Relaxed surfaces of InAsTe3 (P21/m)

Miller indices refer to the conventional cell with roughly a = 7.1 Å, b = 4.2 Å, c = 10.3 Å, beta = 90.1°. A slab's termination, or an adsorbate's site, needn't be the most stable one. Unless it was free, the lattice is the bulk crystal's, which may come from another functional.

A (001) slab (2 As, 2 In and 6 Te atoms), relaxed in RPBE:
10
Lattice="4.1631 0 0 0 7.0603 0 0 0 21.4675" pbc="T T F"
Te 1.041 3.115 7.095
Te 3.122 6.567 7.108
As 3.122 4.282 8.565
In 1.041 0.674 8.884
Te 1.041 5.29 10.68
Te 3.122 1.883 10.787
In 3.122 6.499 12.583
As 1.041 2.891 12.903
Te 1.041 0.606 14.36
Te 3.122 4.058 14.373

A (001) slab with N added as an adsorbate (4 As, 4 In, 1 N and 12 Te atoms), relaxed in RPBE with the first 12 atoms held:
21
Lattice="4.1631 7.0603 0 -4.1631 7.0603 0 0 0 21.4675" pbc="T T F"
Te 1.041 3.115 5.845
Te 1.041 10.175 5.845
Te -1.041 6.567 5.858
Te 3.122 6.567 5.858
As -1.041 4.282 7.315
As -1.041 11.342 7.315
In -3.122 7.734 7.634
In 1.041 7.734 7.634
Te 1.041 5.29 9.43
Te 1.041 12.35 9.43
Te -1.041 1.883 9.537
Te -1.041 8.943 9.537
N -0.397 0.799 11.118
In -1.069 6.058 11.55
In 3.071 5.852 11.673
As 0.801 1.889 12.052
As 1.045 9.541 12.096
Te -0.985 3.6 13.4
Te 1.012 7.208 13.391
Te -0.837 10.735 13.529
Te -2.928 6.991 13.727

A (001) slab with N added as an adsorbate (4 As, 4 In, 1 N and 12 Te atoms), relaxed in RPBE with the first 12 atoms held:
21
Lattice="4.1631 7.0603 0 -4.1631 7.0603 0 0 0 21.4675" pbc="T T F"
Te 1.041 3.115 5.845
Te 1.041 10.175 5.845
Te -1.041 6.567 5.858
Te 3.122 6.567 5.858
As -1.041 4.282 7.315
As -1.041 11.342 7.315
In -3.122 7.734 7.634
In 1.041 7.734 7.634
Te 1.041 5.29 9.43
Te 1.041 12.35 9.43
Te -1.041 1.883 9.537
Te -1.041 8.943 9.537
In -1.067 6.544 11.33
In 3.117 6.559 11.259
As 1.071 9.953 11.643
As 1.059 2.991 12.218
Te 1.012 7.679 13.127
Te -1.21 4.093 13.214
Te -3.188 7.568 13.236
Te -0.484 11.463 13.489
N 1.888 3.596 13.746

A (001) slab (4 As, 4 In and 12 Te atoms), relaxed in RPBE with the first 12 atoms held:
20
Lattice="4.1631 7.0603 0 -4.1631 7.0603 0 0 0 21.4675" pbc="T T F"
Te 1.041 3.115 5.845
Te 1.041 10.175 5.845
Te -1.041 6.567 5.858
Te 3.122 6.567 5.858
As -1.041 4.282 7.315
As -1.041 11.342 7.315
In -3.122 7.734 7.634
In 1.041 7.734 7.634
Te 1.041 5.29 9.43
Te 1.041 12.35 9.43
Te -1.041 1.883 9.537
Te -1.041 8.943 9.537
In -1.041 6.493 11.332
In 3.122 6.491 11.334
As 1.04 2.881 11.659
As 1.042 9.941 11.659
Te -1.041 4.05 13.124
Te -3.123 7.659 13.113
Te 1.041 7.659 13.113
Te -1.041 11.109 13.125

A (001) slab (2 As, 2 In and 6 Te atoms), relaxed in r2SCAN+rVV10:
10
Lattice="4.1631 0 0 0 7.0603 0 0 0 21.3687" pbc="T T F"
Te 1.041 3.131 7.166
Te 3.122 6.576 7.186
As 3.122 4.287 8.594
In 1.041 0.683 8.897
Te 3.122 1.86 10.716
Te 1.041 5.313 10.653
In 3.122 6.49 12.472
As 1.041 2.886 12.774
Te 1.041 0.597 14.183
Te 3.122 4.042 14.203

A (001) slab with As4Te14 beyond the crystal's formula (8 As, 4 In and 26 Te atoms), relaxed in r2SCAN+rVV10:
38
Lattice="7.0603 0 0 0 8.3263 0 0 0 34.8574" pbc="T T F"
Te 2.04 5.494 6.944
Te 6.466 6.221 6.916
Te 5.374 3.828 7.748
As 2.795 6.841 9.089
As 1.687 3.139 9.648
Te 0.526 7.971 9.669
Te 6.253 3.784 10.324
Te 2.922 4.993 11.012
Te 2.204 1.174 11.328
Te 6.408 1.037 13.869
Te 6.454 5.227 13.909
Te 3.045 3.122 13.977
Te 3.041 7.278 13.951
As 4.192 0.995 15.393
As 4.209 5.209 15.416
In 0.526 3.113 15.59
In 0.553 7.316 15.613
Te 1.718 1.038 17.444
Te 5.23 3.125 17.414
Te 1.737 5.197 17.432
Te 5.211 7.292 17.425
In 6.395 5.174 19.244
In 6.422 1.05 19.268
As 2.739 7.28 19.441
As 2.756 3.168 19.464
Te 3.902 1.041 20.88
Te 3.907 5.212 20.906
Te 0.494 7.263 20.948
Te 0.54 3.126 20.989
Te 4.744 2.989 23.529
Te 4.026 7.496 23.845
Te 0.694 0.379 24.533
As 5.261 1.024 25.21
Te 6.422 4.518 25.188
As 4.153 5.648 25.768
Te 1.574 0.335 27.11
Te 0.482 6.269 27.941
Te 4.908 6.995 27.913

A (001) slab with As4Te14 beyond the crystal's formula (8 As, 4 In and 26 Te atoms), relaxed in r2SCAN+rVV10:
38
Lattice="7.0603 0 0 0 8.3263 0 0 0 34.8574" pbc="T T F"
Te 1.963 5.482 6.929
Te 6.391 6.221 6.894
Te 5.292 3.835 7.736
As 2.724 6.843 9.062
As 1.604 3.148 9.633
Te 0.458 7.984 9.635
Te 6.169 3.794 10.314
Te 2.839 5.005 10.995
Te 2.124 1.181 11.308
Te 6.395 1.038 13.868
Te 6.446 5.226 13.906
Te 3.04 3.12 13.981
Te 3.036 7.278 13.957
As 4.183 0.996 15.402
As 4.203 5.209 15.421
In 0.525 3.113 15.582
In 0.549 7.317 15.606
Te 1.713 1.039 17.447
Te 5.235 3.124 17.411
Te 1.733 5.199 17.435
Te 5.215 7.291 17.422
In 6.423 1.05 19.275
In 6.399 5.173 19.251
As 2.745 7.281 19.437
As 2.765 3.167 19.455
Te 3.908 1.043 20.876
Te 3.912 5.212 20.901
Te 0.553 3.125 20.99
Te 0.502 7.263 20.951
Te 4.824 2.982 23.549
Te 4.109 7.484 23.862
Te 0.779 0.369 24.544
As 5.344 1.015 25.224
Te 6.49 4.505 25.223
As 4.223 5.647 25.795
Te 1.656 0.329 27.121
Te 4.985 7.007 27.928
Te 0.557 6.269 27.963

A (001) slab with As2Te8 beyond the crystal's formula (8 As, 6 In and 26 Te atoms), relaxed in r2SCAN+rVV10:
40
Lattice="8.1963 0 0 3.9672 7.1722 0 0 0 34.8574" pbc="T T F"
Te 7.946 1.806 7.565
Te 2.523 4.517 7.606
Te 5.135 3.081 7.87
As 8.727 3.723 9.229
In 11.187 6.793 9.235
As 2.95 0.488 9.446
Te 5.498 3.366 10.656
Te 5.239 6.19 10.926
Te 5.055 -0.001 10.978
Te 1.819 2.34 11.065
Te 7.173 0.579 13.932
Te 9.165 4.243 13.906
Te 3.093 0.629 13.958
Te 5.052 4.126 13.953
As 3 3.003 15.33
As 9.18 6.622 15.387
In 7.13 2.962 15.689
In 4.968 6.554 15.701
Te 4.973 1.73 17.38
Te 11.046 5.316 17.391
Te 1.012 1.799 17.477
Te 7.102 5.385 17.467
In 7.051 0.567 19.169
In 4.984 4.147 19.157
As 2.985 0.526 19.527
As 8.968 4.079 19.471
Te 2.891 2.9 20.9
Te 7.008 2.95 20.925
Te 4.9 6.575 20.904
Te 8.984 6.458 20.952
Te 4.166 1.189 23.792
Te 9.126 3.53 23.88
Te 4.713 4.511 23.932
Te 0.486 0.163 24.201
As 3.034 3.041 25.411
In 6.962 3.908 25.623
As 9.422 6.979 25.628
Te 0.849 0.448 26.988
Te 6.235 1.723 27.293
Te 7.429 6.184 27.251

A (001) slab with As2Te8 beyond the crystal's formula (8 As, 6 In and 26 Te atoms), relaxed in r2SCAN+rVV10:
40
Lattice="8.1963 0 0 3.9672 7.1722 0 0 0 34.8574" pbc="T T F"
Te 8.003 1.731 7.495
Te 2.57 4.479 7.534
Te 5.195 3.021 7.795
As 8.758 3.7 9.147
In 11.248 6.735 9.173
As 2.967 0.481 9.391
Te 5.582 3.282 10.544
Te 5.307 6.123 10.85
Te 9.061 7.125 10.895
Te 1.857 2.363 10.98
Te 7.167 0.578 13.914
Te 5.029 4.118 13.943
Te 9.173 4.237 13.909
Te 3.096 0.621 13.951
As 3.014 2.992 15.371
As 9.168 6.615 15.374
In 7.121 2.968 15.659
In 4.968 6.543 15.667
Te 4.985 1.742 17.382
Te 11.061 5.318 17.384
Te 1 1.787 17.476
Te 7.088 5.383 17.473
In 7.06 0.561 19.198
In 4.984 4.159 19.191
As 2.971 0.537 19.486
As 8.98 4.086 19.484
Te 2.889 2.908 20.906
Te 7.014 2.951 20.944
Te 8.975 6.464 20.949
Te 4.923 6.583 20.915
Te 4.128 1.166 23.877
Te 9.087 3.576 23.962
Te 4.645 4.579 24.008
Te 0.402 0.247 24.313
As 3.017 3.048 25.466
In 6.9 3.966 25.685
As 9.391 7.001 25.71
Te 0.79 0.508 27.062
Te 7.382 6.223 27.323
Te 6.178 1.798 27.363

A (001) slab (4 As, 4 In and 12 Te atoms), relaxed in r2SCAN+rVV10:
20
Lattice="4.1631 0 0 0 7.0603 0 0 0 31.6054" pbc="T T F"
Te 1.041 3.135 7.169
Te 3.122 6.571 7.184
As 3.122 4.285 8.601
In 1.041 0.684 8.887
Te 3.122 1.852 10.711
Te 1.041 5.314 10.657
In 3.122 6.487 12.479
As 1.041 2.888 12.749
Te 1.041 0.608 14.189
Te 3.122 4.027 14.195
Te 1.041 3.034 17.41
Te 3.122 6.452 17.416
As 3.122 4.172 18.857
In 1.041 0.573 19.126
Te 3.122 1.746 20.948
Te 1.041 5.208 20.894
In 3.122 6.376 22.719
As 1.041 2.776 23.004
Te 1.041 0.489 24.422
Te 3.122 3.925 24.436

A (211) slab (10 As, 10 In and 30 Te atoms), relaxed in r2SCAN+rVV10 with the first 20 atoms held:
50
Lattice="10.9167 0 0 3.1025 10.6071 0 0 0 26.0924" pbc="T T F"
Te 9.676 9.136 11.043
Te 11.315 1.855 11.069
In 2.751 3.62 11.088
Te 5.094 5.495 11.126
As 7.354 7.614 11.127
As 6.666 2.993 12.367
Te 8.925 5.112 12.368
In 11.269 6.987 12.406
Te 2.704 8.752 12.425
Te 4.343 1.471 12.451
Te 6.501 8.431 13.642
Te 8.14 1.15 13.668
In 10.492 2.915 13.687
Te 1.919 4.79 13.724
As 4.178 6.909 13.725
Te 1.168 0.766 15.049
As 3.49 2.288 14.965
Te 5.75 4.407 14.967
In 8.093 6.282 15.004
Te 10.446 8.047 15.023
Te 4.45 7.112 6.916
Te 9.004 10.093 6.966
As 1.722 4.43 7.346
Te 10.704 2.683 7.392
In 6.909 8.35 7.599
Te 3.691 2.852 8.187
Te 8.246 5.952 8.229
In 5.659 4.923 8.409
As 10.453 8.538 8.477
Te 12.612 9.946 8.478
Te 12.208 5.776 9.606
In 3.455 7.927 9.625
Te 7.404 2.177 9.848
As 9.704 3.54 9.754
Te 5.896 9.58 9.979
Te 4.948 0.322 16.113
Te 3.44 7.725 16.245
As 12.056 6.362 16.338
In 7.389 1.975 16.467
Te 9.552 4.126 16.487
As 11.308 1.364 17.615
Te 12.251 10.563 17.614
In 5.185 4.979 17.684
Te 2.597 3.95 17.863
Te 7.153 7.05 17.905
In 3.935 1.552 18.494
As 9.122 5.471 18.746
Te 11.057 7.219 18.7
Te 4.943 10.416 19.127
Te 6.394 2.79 19.176

A (10-1) slab (6 As, 6 In and 18 Te atoms), relaxed in r2SCAN+rVV10 with the first 10 atoms held:
30
Lattice="4.1631 0 0 0 12.3719 0 0 0 29.0798" pbc="T T F"
Te 1.041 9.398 13.031
In 3.122 11.476 13.012
Te 1.041 1.265 13.066
Te 1.041 5.377 13.228
As 3.122 3.541 13.355
As 1.041 9.308 15.724
Te 3.122 7.472 15.852
Te 3.122 3.451 16.049
Te 3.122 11.584 16.014
In 1.041 1.373 16.068
Te 1.041 5.155 7.026
Te 1.041 1.069 7.137
In 3.122 3.172 7.431
Te 1.041 9.402 7.479
As 3.122 7.668 7.606
As 1.041 0.839 9.817
Te 3.122 11.4 9.937
In 1.041 5.307 10.119
Te 3.122 7.363 10.228
Te 3.122 3.17 10.27
Te 1.041 9.679 18.81
Te 1.041 5.486 18.852
In 3.122 7.542 18.961
Te 1.041 1.449 19.143
As 3.122 12.01 19.263
As 1.041 5.181 21.474
Te 3.122 3.447 21.601
In 1.041 9.677 21.649
Te 3.122 11.78 21.943
Te 3.122 7.694 22.054

A (113) slab (10 As, 10 In and 30 Te atoms), relaxed in r2SCAN+rVV10 with the first 18 atoms held:
50
Lattice="8.1963 0 0 -1.9495 14.8918 0 0 0 25.9831" pbc="T T F"
In 6.284 13.47 10.996
As 2.127 13.681 11.169
Te 2.113 0.619 11.418
Te 6.112 0.667 11.384
Te 6.313 4.542 12.134
Te 2.116 4.59 12.1
As 0.153 6.419 12.349
In 4.192 6.63 12.522
Te 2.105 8.744 12.965
Te 6.256 8.752 13.018
In 4.169 10.866 13.461
As 0.012 11.077 13.634
Te 2.048 12.955 13.849
Te 6.245 12.906 13.883
Te 4.198 1.937 14.599
Te 0.002 1.985 14.565
As 6.235 3.815 14.814
In 2.078 4.026 14.987
Te 6.3 10.022 7.14
Te 2.078 9.605 7.198
As 4.419 11.832 7.733
Te 1.973 14.121 7.668
In 0.272 11.859 7.833
Te 6.191 13.82 7.987
Te 0.105 3.044 8.637
In 2.438 1.442 8.717
As 6.252 1.428 8.75
Te 4.487 3.377 8.758
Te 4.222 7.176 9.588
Te 0.179 7.025 9.659
As 2.197 8.926 9.722
In 6.336 9.15 10.032
Te 4.175 11.305 10.335
Te 0.12 11.307 10.62
Te 0.045 6.19 15.363
Te 4.186 6.191 15.648
In 2.026 8.346 15.951
As 6.164 8.571 16.261
Te -0.014 10.471 16.324
Te 4.139 10.32 16.395
As 4.059 1.176 17.234
Te 3.874 14.12 17.225
In 7.873 1.163 17.266
Te 0.06 14.452 17.346
Te 2.17 3.676 17.996
In -0.106 5.637 18.15
Te 6.389 3.376 18.315
As 3.943 5.664 18.251
Te 2.062 7.474 18.843
Te 6.284 7.891 18.785

A (212) slab (10 As, 10 In and 30 Te atoms), relaxed in r2SCAN+rVV10 with the first 20 atoms held:
50
Lattice="10.9167 0 0 -4.6389 11.6069 0 0 0 26.5575" pbc="T T F"
Te 5.952 0.579 11.149
In -1.815 6.214 11.073
Te 0.528 8.033 11.529
Te -0.223 3.814 11.919
As 2.787 10.098 12.004
As 2.099 5.316 12.178
Te 5.11 11.6 12.264
Te 4.359 7.381 12.654
Te 3.573 3.228 13.034
In 6.702 9.2 13.11
In 5.926 4.945 13.447
Te -1.862 10.917 13.524
Te -2.647 6.763 13.904
Te 7.518 2.545 14.294
As -0.388 8.829 14.379
As -1.076 4.047 14.553
Te 1.935 10.331 14.638
Te 1.184 6.112 15.029
Te 0.398 1.959 15.408
In 3.527 7.931 15.485
Te 6.139 6.018 7.286
As -2.821 7.699 7.579
Te -0.133 10.488 7.68
Te -0.813 6.031 8.134
Te 9.083 1.753 8.38
In 2.366 11.491 8.591
In 1.052 8.099 8.735
Te 3.677 9.008 8.775
Te 2.937 4.948 9.573
As 5.866 11.559 9.609
As 5.209 6.306 9.792
Te 1.762 1.317 9.869
Te -3.289 8.598 10.049
In -1.149 10.696 10.572
Te 6.848 4.391 10.724
Te 5.781 9.754 15.833
In 2.86 3.449 15.986
Te 5 5.547 16.508
Te 4.589 1.221 16.689
As 7.419 7.839 16.766
As 6.762 2.586 16.949
Te -1.225 9.197 16.984
Te -1.965 5.137 17.783
In 0.66 6.046 17.823
In -0.655 2.654 17.967
Te 8.185 0.785 18.178
Te 2.525 8.114 18.424
Te 1.844 3.657 18.877
As 4.532 6.446 18.978
Te 6.49 8.127 19.272

A (31-1) slab (12 As, 12 In and 36 Te atoms), relaxed in r2SCAN+rVV10 with the first 22 atoms held:
60
Lattice="11.0515 0 0 4.7767 13.5283 0 0 0 27.7837" pbc="T T F"
Te 5.132 0.116 11.857
Te 7.56 6.833 11.902
In 6.671 9.679 12.249
As 4.032 2.968 12.358
Te 5.885 12.496 12.564
Te 3.487 5.675 12.663
Te 10.773 4.564 13.108
Te 13.152 11.271 13.208
As 10.228 7.271 13.413
In 7.589 0.56 13.522
Te 6.7 3.405 13.87
Te 9.128 10.123 13.914
In 8.239 12.969 14.261
As 5.6 6.257 14.37
Te 2.676 2.257 14.576
Te 5.055 8.965 14.676
Te 12.341 7.853 15.121
Te 9.944 1.033 15.22
As 11.796 10.561 15.426
In 9.157 3.849 15.535
Te 8.268 6.695 15.882
Te 10.697 13.413 15.927
Te 8.219 1.49 6.98
Te 7.167 6.818 7.393
In 7.72 4.063 7.943
As 5.854 10.265 8.415
Te 5.193 12.768 8.666
Te 12.416 11.703 9.049
As 7.24 0.715 9.276
Te 10.163 4.687 9.284
In 9.034 7.417 9.52
Te 5.465 3.698 9.581
Te 8.224 10.294 9.566
In 5.52 6.44 9.914
Te 4.375 9.025 10.308
As 7.149 13.385 10.403
Te 1.891 2.419 10.711
Te 9.246 1.293 11.089
Te 11.42 8.112 11.063
As 8.72 3.942 11.458
In 10.961 10.97 11.453
In 4.867 2.558 16.331
As 7.108 9.587 16.326
Te 4.408 5.417 16.721
Te 6.582 12.235 16.695
Te 13.937 11.109 17.073
As 8.679 0.143 17.381
Te 11.454 4.504 17.475
In 10.309 7.088 17.87
Te 7.604 3.234 18.218
Te 10.364 9.83 18.203
In 6.794 6.112 18.264
Te 5.665 8.841 18.5
As 8.588 12.814 18.508
Te 3.412 1.825 18.735
Te 10.635 0.76 19.117
As 9.974 3.264 19.368
In 8.108 9.465 19.84
Te 8.662 6.71 20.391
Te 7.609 12.039 20.804

A (111) slab (8 As, 8 In and 24 Te atoms), relaxed in r2SCAN+rVV10 with the first 14 atoms held:
40
Lattice="8.1963 0 0 2.0177 10.8657 0 0 0 27.8098" pbc="T T F"
Te 8.198 1.924 11.619
Te 4.198 1.896 11.671
Te 2.016 8.942 12.812
Te 6.016 8.969 12.76
In 8.136 6.932 13.363
As 3.979 7.198 13.421
Te 2.027 4.847 13.927
Te 6.072 4.816 13.883
As 4.12 2.465 14.389
In 8.159 2.731 14.447
Te 2.084 0.694 15.049
Te 6.083 0.722 14.997
Te 3.901 7.767 16.139
Te 8.098 7.739 16.191
Te 5.834 7.017 7.081
As 7.855 5.317 7.745
Te 2.175 3.179 7.772
In 4.319 4.879 8.014
Te 6.542 3.116 8.256
Te 3.934 9.97 9.011
Te 7.76 10.085 9.128
As 5.872 8.391 9.809
In 1.755 8.534 10.008
Te 8.296 6.094 10.276
In 2.004 3.666 10.558
Te 3.96 5.827 10.677
As 6.105 3.755 11.279
As 1.994 5.908 16.531
Te 4.14 3.836 17.133
In 6.095 5.997 17.251
Te 7.999 3.569 17.533
In 6.344 1.129 17.802
As 2.228 1.273 18.001
Te 2.357 10.444 18.682
Te 6.183 10.559 18.799
Te 1.557 6.548 19.554
In 3.78 4.784 19.796
Te 5.924 6.484 20.038
As 8.441 4.346 20.065
Te 2.266 2.646 20.729

A (111) slab (12 As, 12 In and 36 Te atoms), relaxed in r2SCAN+rVV10 with the first 14 atoms held:
60
Lattice="8.1963 0 0 2.0177 10.8657 0 0 0 34.5669" pbc="T T F"
Te 2.084 0.694 15.049
Te 6.083 0.722 14.997
Te 3.901 7.767 16.139
Te 8.098 7.739 16.191
In 6.022 5.73 16.741
As 1.865 5.996 16.799
Te 3.958 3.614 17.261
Te 8.109 3.645 17.306
As 2.006 1.262 17.768
In 6.045 1.529 17.826
Te 1.987 10.357 18.428
Te 5.986 10.385 18.376
Te 1.786 6.564 19.518
Te 5.983 6.537 19.569
Te 5.799 6.973 6.864
As 8.062 4.865 7.834
Te 2.095 3.17 7.986
In 4.311 4.914 7.966
Te 6.355 2.874 8.236
Te 8.273 9.533 8.633
Te 4.362 10.164 8.976
As 6.095 8.185 9.284
In 2.319 8.538 10.013
Te 8.01 5.724 10.326
Te 3.819 6.042 10.516
In 2.038 3.735 10.971
As 6.207 3.576 11.075
Te 8.122 1.806 11.581
Te 4.071 1.701 11.68
Te 6.072 8.83 12.691
Te 2.089 8.994 12.828
In 8.159 7.004 13.432
As 4.087 7.253 13.423
Te 6.057 4.747 13.724
Te 1.906 4.832 13.809
As 4.137 2.429 14.295
In 8.185 2.717 14.452
In 3.881 4.541 20.114
As 7.93 4.829 20.272
Te 1.964 2.426 20.758
Te 6.01 2.511 20.843
As 7.98 0.005 21.144
In 3.907 0.254 21.135
Te 3.799 9.131 21.739
Te 8.012 9.294 21.876
Te 7.995 5.558 22.887
Te 3.945 5.453 22.986
As 5.859 3.683 23.492
In 1.832 3.523 23.596
Te 8.248 1.216 24.051
Te 4.057 1.535 24.241
In 3.569 9.586 24.554
As 7.989 9.939 25.283
Te 1.526 7.96 25.591
Te 5.812 8.592 25.933
Te 5.711 4.384 26.33
In 7.755 2.345 26.601
Te 1.775 4.089 26.581
As 4.005 2.394 26.733
Te 6.268 0.285 27.702

A (012) slab (8 As, 8 In and 24 Te atoms), relaxed in r2SCAN+rVV10 with the first 16 atoms held:
40
Lattice="7.0603 0 0 -0.1125 13.1954 0 0 0 26.8493" pbc="T T F"
Te 1.74 9.898 11.016
In 0.571 7.174 11.483
Te 0.612 0.719 11.6
Te 6.448 4.535 12.02
In 6.377 11.275 12.136
Te 5.208 8.551 12.603
As 4.169 5.651 12.928
Te 3.915 12.608 13.22
Te 3.033 3.215 13.629
As 2.778 10.172 13.922
Te 1.74 7.271 14.246
In 0.571 4.547 14.713
Te 0.499 11.288 14.829
Te 6.448 1.908 15.25
In 6.377 8.648 15.366
Te 5.208 5.924 15.833
Te 2.766 8.343 7.229
As 2.867 2.084 7.682
Te 1.925 12.811 7.664
Te 0.556 3.205 8.082
In 0.534 9.559 8.47
Te 6.263 7.052 8.681
In 6.662 0.67 8.933
Te 5.362 11.259 8.903
As 3.996 8.126 9.558
Te 4.107 1.967 10.09
Te 2.964 5.773 10.408
As 2.753 12.809 10.669
As 4.194 3.013 16.181
Te 3.983 10.049 16.441
Te 2.953 0.66 16.759
As 2.951 7.696 17.291
In 0.398 1.957 17.916
Te 1.585 4.563 17.946
Te 0.685 8.77 18.169
In 6.414 6.263 18.379
Te 6.392 12.618 18.767
As 4.193 0.543 19.167
Te 5.023 3.011 19.185
Te 4.182 7.479 19.62

A (011) slab (6 As, 6 In and 18 Te atoms), relaxed in r2SCAN+rVV10 with the first 10 atoms held:
30
Lattice="7.0603 0 0 -0.1125 11.0509 0 0 0 25.2935" pbc="T T F"
Te 6.448 1.886 11.026
As 2.778 7.833 11.198
As 4.169 3.218 11.568
Te 0.499 9.165 11.74
Te 1.74 5.154 12.355
Te 3.033 1.094 12.951
In 6.377 6.798 13.024
In 0.571 2.685 13.598
Te 3.915 8.389 13.671
Te 5.208 4.329 14.267
Te 6.652 4.03 7.234
As 2.65 9.483 7.546
Te 0.521 10.936 7.736
Te 1.496 7.147 7.933
As 4.317 4.883 7.98
Te 3.145 2.725 9.059
In 6.465 8.718 9.15
In 0.668 4.181 9.852
Te 3.894 9.987 9.89
Te 5.222 6.078 10.157
Te 6.293 0.232 14.861
As 2.882 6.391 15.186
Te 0.54 7.551 15.719
As 4.16 1.628 15.763
Te 1.817 3.693 16.211
In 6.284 5.064 16.793
Te 2.83 10.688 17.01
In 0.66 1.265 17.076
Te 4.159 6.979 17.376
Te 5.47 2.61 18.191

A (111) slab (8 As, 8 In and 24 Te atoms), relaxed in r2SCAN+rVV10 with the first 16 atoms held:
40
Lattice="8.1963 0 0 2.0177 10.8657 0 0 0 26.7645" pbc="T T F"
In 8.136 6.932 11.151
As 3.979 7.198 11.209
Te 2.027 4.847 11.715
Te 6.072 4.816 11.671
As 4.12 2.465 12.177
In 8.159 2.731 12.235
Te 2.084 0.694 12.837
Te 6.083 0.722 12.786
Te 3.901 7.767 13.927
Te 8.098 7.739 13.979
In 6.022 5.73 14.529
As 1.865 5.996 14.587
Te 3.958 3.614 15.049
Te 8.109 3.645 15.094
As 2.006 1.262 15.556
In 6.045 1.529 15.614
Te 4.365 10.21 7.025
Te 8.191 9.89 7.109
Te 3.814 6.042 7.946
In 2.314 8.497 7.93
As 6.135 8.499 7.89
Te 8.035 5.867 8.303
In 2.096 4.033 9.006
As 6.258 4.009 9.075
Te 8.107 2.078 9.298
Te 3.976 1.83 9.591
Te 6.021 8.942 10.618
Te 2.044 8.983 10.737
Te 5.958 10.343 16.028
Te 1.981 10.385 16.146
Te 2.009 6.631 17.174
Te 6.074 6.383 17.467
As 7.923 4.452 17.689
In 3.889 4.428 17.758
Te 6.146 2.594 18.461
Te 2.17 2.419 18.819
In 5.689 10.829 18.834
As 10.064 10.827 18.875
Te 3.638 9.116 19.739
Te 8.008 9.437 19.655

A (021) slab (12 As, 12 In and 36 Te atoms), relaxed in r2SCAN+rVV10 with the first 22 atoms held:
60
Lattice="7.0603 0 0 -0.225 20.8925 0 0 0 26.5702" pbc="T T F"
Te 5.208 4.787 11.241
Te 1.627 15.276 11.25
In 6.264 17.016 11.603
As 2.778 6.834 11.657
Te 0.499 8.244 11.944
Te 3.803 18.698 11.946
Te 6.448 0.958 12.587
Te 2.92 11.396 12.585
As 4.169 2.368 12.873
In 0.458 13.079 12.927
Te 1.74 4.415 13.289
Te 5.096 14.818 13.281
In 6.377 6.154 13.643
As 2.666 16.866 13.697
Te 3.915 7.837 13.985
Te 0.387 18.275 13.984
Te 3.033 0.535 14.625
Te 6.336 10.99 14.626
As 4.057 12.399 14.913
In 0.571 2.218 14.967
Te 5.208 3.957 15.321
Te 1.627 14.447 15.329
Te 1.38 16.246 7.055
Te 0.427 8.972 7.613
As 2.602 7.626 7.813
Te 3.954 19.409 7.75
In 6.227 17.772 7.933
Te 6.607 2.312 8.514
Te 1.473 5.405 8.717
Te 2.682 12.088 8.689
In 0.577 14.117 8.865
As 4.32 3.343 9.167
Te 5.04 15.547 9.221
As 2.727 17.724 9.387
In 6.41 7.184 9.559
Te 0.564 19.234 9.929
Te 3.887 8.667 9.972
Te 6.309 11.856 10.418
Te 3.143 1.372 10.528
As 3.966 13.096 10.726
In 0.712 2.979 11.017
In 6.123 16.254 15.553
As 2.87 6.138 15.844
Te 3.692 17.861 16.042
Te 0.526 7.377 16.152
Te 6.272 -0.001 16.641
Te 2.948 10.567 16.598
In 0.425 12.049 17.011
As 4.109 1.509 17.183
Te 1.795 3.686 17.349
As 2.515 15.89 17.403
In 6.258 5.116 17.705
Te 4.154 7.145 17.881
Te 5.362 13.829 17.853
Te 0.228 16.921 18.056
In 0.608 1.461 18.637
As 4.234 11.607 18.757
Te 2.656 20.717 18.82
Te 6.408 10.261 18.957
Te 5.455 2.987 19.515

A (120) slab (12 As, 12 In and 36 Te atoms), relaxed in r2SCAN+rVV10 with the first 26 atoms held:
60
Lattice="10.2374 0 0 0.1551 14.7207 0 0 0 27.9801" pbc="T T F"
Te 5.276 12.704 11.503
As 7.232 4.325 11.803
Te 1.648 4.14 11.858
Te 8.744 10.58 12.129
As 3.16 10.395 12.184
Te 5.116 2.017 12.484
Te 1.697 8.224 12.824
In 7 8.237 12.82
In 3.47 14.432 13.164
Te 8.773 14.445 13.16
Te 5.198 5.932 13.5
As 7.31 12.274 13.8
Te 1.726 12.089 13.854
Te 8.667 3.809 14.126
As 3.083 3.624 14.18
Te 5.194 9.966 14.48
Te 1.619 1.453 14.82
In 6.922 1.466 14.817
In 3.392 7.661 15.16
Te 8.696 7.674 15.156
Te 5.276 13.881 15.496
As 7.232 5.503 15.796
Te 1.648 5.318 15.851
Te 8.744 11.758 16.122
As 3.16 11.573 16.177
Te 5.116 3.194 16.477
Te 7.911 5.442 6.963
As 6.938 3.294 8.039
Te 8.916 9.48 8.196
Te 4.738 0.574 8.48
In 7.349 7.288 8.959
Te 8.8 13.246 8.961
Te 5.001 4.488 9.28
As 7.582 11.109 9.694
In 3.188 13.332 9.654
Te 1.825 10.896 9.93
Te 8.559 2.636 10.09
Te 5.074 8.471 10.218
As 3.506 2.296 10.3
In 6.967 0.131 10.619
Te 1.408 0.416 11.017
Te 8.794 6.423 11.245
In 3.42 6.422 11.392
In 6.972 9.476 16.588
Te 1.599 9.475 16.735
Te 8.829 0.762 16.963
In 3.27 1.046 17.361
As 6.886 13.602 17.68
Te 5.318 7.427 17.762
Te 1.834 13.262 17.89
Te 8.567 5.002 18.05
In 7.204 2.566 18.326
As 2.811 4.789 18.286
Te 5.392 11.41 18.7
Te 1.592 2.652 19.019
In 3.043 8.61 19.021
Te 5.499 0.603 19.5
Te 1.476 6.418 19.784
As 3.454 12.604 19.941
Te 2.481 10.456 21.017
